Relaxed crystal structures

Ca5Rh19P12 (P-62m), relaxed in r2SCAN:
{"group": "P-62m", "cell": {"a": 12.598, "c": 3.9}, "sites": [["Ca", "2c", "1/3", "2/3", 0], ["Ca", "3g", 0.1836, 0, 0.5], ["Rh", "1a", 0, 0, 0], ["Rh", "3f", 0.5459, 0, 0], ["Rh", "3g", 0.7159, 0, 0.5], ["Rh", "6j", 0.1808, 0.8039, 0], ["Rh", "6k", 0.1295, 0.4887, 0.5], ["P", "3f", 0.3658, 0, 0], ["P", "3f", 0.8188, 0, 0], ["P", "6k", 0.1681, 0.6861, 0.5]]}

Zr5Ru19P12 (P-62m), relaxed in PBEsol:
{"group": "P-62m", "cell": {"a": 12.29, "c": 3.859}, "sites": [["Zr", "2c", "1/3", "2/3", 0], ["Zr", "3g", 0.1903, 0, 0.5], ["Ru", "1a", 0, 0, 0], ["Ru", "3f", 0.5562, 0, 0], ["Ru", "3g", 0.721, 0, 0.5], ["Ru", "6j", 0.1841, 0.8097, 0], ["Ru", "6k", 0.1274, 0.4932, 0.5], ["P", "3f", 0.3706, 0, 0], ["P", "3f", 0.8199, 0, 0], ["P", "6k", 0.1726, 0.693, 0.5]]}

Zr5Co19P12 (P-62m), relaxed in r2SCAN:
{"group": "P-62m", "cell": {"a": 11.716, "c": 3.605}, "sites": [["Zr", "2c", "1/3", "2/3", 0], ["Zr", "3g", 0.1845, 0, 0.5], ["Co", "1a", 0, 0, 0], ["Co", "3f", 0.5521, 0, 0], ["Co", "3g", 0.7157, 0, 0.5], ["Co", "6j", 0.1792, 0.8013, 0], ["Co", "6k", 0.1256, 0.4842, 0.5], ["P", "3f", 0.3627, 0, 0], ["P", "3f", 0.8222, 0, 0], ["P", "6k", 0.1677, 0.6858, 0.5]]}

Y5Ru19P12 (P-62m), relaxed in r2SCAN:
{"group": "P-62m", "cell": {"a": 12.448, "c": 3.964}, "sites": [["Y", "2c", "1/3", "2/3", 0], ["Y", "3g", 0.1837, 0, 0.5], ["Ru", "1a", 0, 0, 0], ["Ru", "3f", 0.5547, 0, 0], ["Ru", "3g", 0.7169, 0, 0.5], ["Ru", "6j", 0.185, 0.8075, 0], ["Ru", "6k", 0.1255, 0.4923, 0.5], ["P", "3f", 0.3733, 0, 0], ["P", "3f", 0.8149, 0, 0], ["P", "6k", 0.1716, 0.6945, 0.5]]}

Tm5Ir19P12 (P-62m), relaxed in r2SCAN:
{"group": "P-62m", "cell": {"a": 12.597, "c": 3.939}, "sites": [["Tm", "2c", "1/3", "2/3", 0], ["Tm", "3g", 0.1818, 0, 0.5], ["Ir", "1a", 0, 0, 0], ["Ir", "3f", 0.5339, 0, 0], ["Ir", "3g", 0.7146, 0, 0.5], ["Ir", "6j", 0.1807, 0.8069, 0], ["Ir", "6k", 0.1348, 0.4944, 0.5], ["P", "3f", 0.3546, 0, 0], ["P", "3f", 0.8223, 0, 0], ["P", "6k", 0.1707, 0.6874, 0.5]]}

Ca5Ir19P12 (P-62m), relaxed in r2SCAN:
{"group": "P-62m", "cell": {"a": 12.587, "c": 3.968}, "sites": [["Ca", "2c", "1/3", "2/3", 0], ["Ca", "3g", 0.1823, 0, 0.5], ["Ir", "1a", 0, 0, 0], ["Ir", "3f", 0.5383, 0, 0], ["Ir", "3g", 0.7132, 0, 0.5], ["Ir", "6j", 0.1808, 0.8024, 0], ["Ir", "6k", 0.1306, 0.4924, 0.5], ["P", "3f", 0.358, 0, 0], ["P", "3f", 0.8196, 0, 0], ["P", "6k", 0.1734, 0.6892, 0.5]]}

Nd5Ru19P12 (P-62m), relaxed in r2SCAN:
{"group": "P-62m", "cell": {"a": 12.551, "c": 4.002}, "sites": [["Nd", "2c", "1/3", "2/3", 0], ["Nd", "3g", 0.1842, 0, 0.5], ["Ru", "1a", 0, 0, 0], ["Ru", "3f", 0.5551, 0, 0], ["Ru", "3g", 0.7151, 0, 0.5], ["Ru", "6j", 0.1847, 0.8062, 0], ["Ru", "6k", 0.1241, 0.4918, 0.5], ["P", "3f", 0.3756, 0, 0], ["P", "3f", 0.8122, 0, 0], ["P", "6k", 0.1713, 0.6957, 0.5]]}

Dy5Co19P12 (P-62m), relaxed in r2SCAN:
{"group": "P-62m", "cell": {"a": 11.88, "c": 3.666}, "sites": [["Dy", "2c", "1/3", "2/3", 0], ["Dy", "3g", 0.1883, 0, 0.5], ["Co", "1a", 0, 0, 0], ["Co", "3f", 0.5545, 0, 0], ["Co", "3g", 0.7154, 0, 0.5], ["Co", "6j", 0.1775, 0.7997, 0], ["Co", "6k", 0.1247, 0.484, 0.5], ["P", "3f", 0.3692, 0, 0], ["P", "3f", 0.82, 0, 0], ["P", "6k", 0.1667, 0.6875, 0.5]]}

Ho5Ni19P12 (P-62m), relaxed in r2SCAN:
{"group": "P-62m", "cell": {"a": 11.972, "c": 3.714}, "sites": [["Ho", "2c", "1/3", "2/3", 0], ["Ho", "3g", 0.1884, 0, 0.5], ["Ni", "1a", 0, 0, 0], ["Ni", "3f", 0.5539, 0, 0], ["Ni", "3g", 0.7155, 0, 0.5], ["Ni", "6j", 0.1831, 0.8031, 0], ["Ni", "6k", 0.1252, 0.4863, 0.5], ["P", "3f", 0.3687, 0, 0], ["P", "3f", 0.8218, 0, 0], ["P", "6k", 0.167, 0.6884, 0.5]]}

La5Cu19P12 (P-62m), relaxed in r2SCAN:
{"group": "P-62m", "cell": {"a": 12.702, "c": 3.977}, "sites": [["La", "2c", "1/3", "2/3", 0], ["La", "3g", 0.1943, 0, 0.5], ["Cu", "1a", 0, 0, 0], ["Cu", "3f", 0.5499, 0, 0], ["Cu", "3g", 0.7107, 0, 0.5], ["Cu", "6j", 0.1686, 0.7903, 0], ["Cu", "6k", 0.1166, 0.4852, 0.5], ["P", "3f", 0.371, 0, 0], ["P", "3f", 0.8237, 0, 0], ["P", "6k", 0.1734, 0.6953, 0.5]]}

Zr5Ru19P12 (P-62m), no spin, relaxed in r2SCAN:
{"group": "P-62m", "cell": {"a": 12.332, "c": 7.774}, "sites": [["Zr", "3f", 0.1795, 0, 0], ["Zr", "3g", 0.2024, 0, 0.5], ["Zr", "4h", "1/3", "2/3", 0.2527], ["Ru", "2e", 0, 0, 0.2881], ["Ru", "3f", 0.7211, 0, 0], ["Ru", "3g", 0.7245, 0, 0.5], ["Ru", "6i", 0.5564, 0, 0.2498], ["Ru", "6j", 0.1281, 0.4931, 0], ["Ru", "6k", 0.1282, 0.496, 0.5], ["Ru", "12l", 0.1845, 0.81, 0.2499], ["P", "6i", 0.3713, 0, 0.2489], ["P", "6i", 0.8213, 0, 0.2477], ["P", "6j", 0.1719, 0.6923, 0], ["P", "6k", 0.1723, 0.6956, 0.5]]}
